Relaxed structures from a DFT study of HCl adsorbed on GaN(0001), with three Cl for every four top Ga atoms

They can include metastable forms and reference structures, such as a clean host or a free molecule. Learned potentials proposed many of the starting structures, and made any amorphous part.

A slab (Cl10Ga48H10N48), relaxed in r2SCAN+rVV10 with the first 57 atoms held:
116
Lattice="11.0056 0 0 -5.5028 9.5311 0 0 0 29" pbc="T T F"
H 1.829 0.009 5
H -0.906 1.589 5
H 1.829 3.167 5
H 7.332 3.187 5
H 4.597 4.766 5
H 7.332 6.345 5
H 1.829 6.364 5
H -0.906 7.943 5
H 1.829 9.522 5
N 7.339 0.003 6.02
N 4.586 1.589 5.954
N 10.085 1.589 6.02
N 1.836 3.18 6.02
N 7.339 3.174 6.02
N -0.917 4.766 5.954
N 4.582 4.766 6.02
N -3.667 6.357 6.02
N 1.836 6.351 6.02
N -0.921 7.943 6.02
N 4.586 7.943 5.954
N -3.667 9.528 6.02
Ga 3.708 0.068 6.603
Ga 0.917 1.589 6.639
Ga 6.341 1.589 6.603
Ga 3.708 3.109 6.603
Ga -1.795 3.245 6.603
Ga 0.838 4.766 6.603
Ga 6.42 4.766 6.639
Ga -1.795 6.286 6.603
Ga 3.708 6.422 6.603
Ga 0.917 7.943 6.639
Ga 6.341 7.943 6.603
Ga 3.708 9.463 6.603
N 3.668 0 8.56
N 9.171 0 8.56
N 0.917 1.589 8.56
N 6.42 1.589 8.56
N -1.834 3.177 8.56
N 3.668 3.177 8.56
N 0.917 4.766 8.56
N 6.42 4.766 8.56
N -1.834 6.354 8.56
N 3.668 6.354 8.56
N -4.586 7.943 8.56
N 0.917 7.943 8.56
Ga 1.834 0 9.198
Ga 7.337 0 9.198
Ga -0.917 1.589 9.198
Ga 4.586 1.589 9.198
Ga 1.834 3.177 9.198
Ga 7.337 3.177 9.198
Ga -0.917 4.766 9.198
Ga 4.586 4.766 9.198
Ga -3.668 6.354 9.198
Ga 1.834 6.354 9.198
Ga -0.917 7.943 9.198
Ga 4.586 7.943 9.198
N 1.842 0.002 11.145
N 7.312 0.017 11.13
N 4.579 1.58 11.143
N 10.087 1.581 11.147
N 1.829 3.183 11.145
N 7.366 3.197 11.149
N 4.593 4.73 11.147
N -0.905 4.765 11.144
N 1.861 6.365 11.13
N 7.3 6.368 11.144
N -0.916 7.915 11.125
N 4.58 7.955 11.144
Ga 9.138 0 11.782
Ga 0.919 1.589 11.787
Ga 6.412 1.626 11.778
Ga 3.655 3.149 11.819
Ga -1.802 3.179 11.82
Ga 0.934 4.792 11.781
Ga 6.422 4.764 11.817
Ga -1.867 6.336 11.76
Ga 3.705 6.339 11.772
Ga 0.919 7.941 11.755
Ga 6.401 7.97 11.819
Ga -1.817 9.504 11.776
N 9.066 0.013 13.728
N 0.92 1.59 13.716
N 6.399 1.675 13.709
N 0.973 4.845 13.729
N -1.909 6.311 13.683
N 3.753 6.323 13.7
N 0.921 7.938 13.685
N -1.79 9.435 13.717
N 3.632 3.101 13.789
N -1.744 3.188 13.797
N 6.425 4.764 13.765
N 6.368 8.015 13.791
Ga 7.228 0.039 14.34
Ga 1.925 6.423 14.341
Ga -0.895 7.83 14.328
Ga 1.87 0.039 14.4
Ga 4.573 1.498 14.442
Ga 10.11 1.537 14.401
Ga 1.787 3.186 14.402
Ga 7.386 3.207 14.418
Ga 4.593 4.705 14.408
Ga -0.852 4.827 14.404
Ga 7.282 6.384 14.405
Ga 4.509 7.993 14.439
Cl -0.534 6.513 16.224
Cl 6 0.316 16.257
Cl 10.43 0.373 16.318
Cl 2.772 0.838 16.318
Cl 2.84 7.337 16.255
Cl 0.772 3.49 16.379
Cl 7.86 3.226 16.535
Cl 4.457 4.281 16.53
Cl 7.054 6.746 16.531
H 2.295 3.024 18.411
Cl 2.914 2.697 19.487
